Relaxed surfaces of Bi2TeSe2 (R-3m)

Miller indices refer to the conventional cell with roughly a = 4.3 Å, c = 31.7 Å. A slab's termination, or an adsorbate's site, needn't be the most stable one. Unless it was free, the lattice is the bulk crystal's, which may come from another functional.

A (0001) slab (4 Bi, 4 Se and 2 Te atoms), relaxed in r2SCAN+rVV10:
10
Lattice="4.2356 0 0 -2.1178 3.6681 0 0 0 31.6562" pbc="T T F"
Se 0 0 7.233
Bi 2.118 1.223 8.731
Te 0 2.445 10.853
Bi 0 0 12.968
Se 2.118 1.223 14.475
Se 0 2.445 17.181
Bi 0 0 18.689
Te 2.118 1.223 20.804
Bi 0 2.445 22.926
Se 0 0 24.423
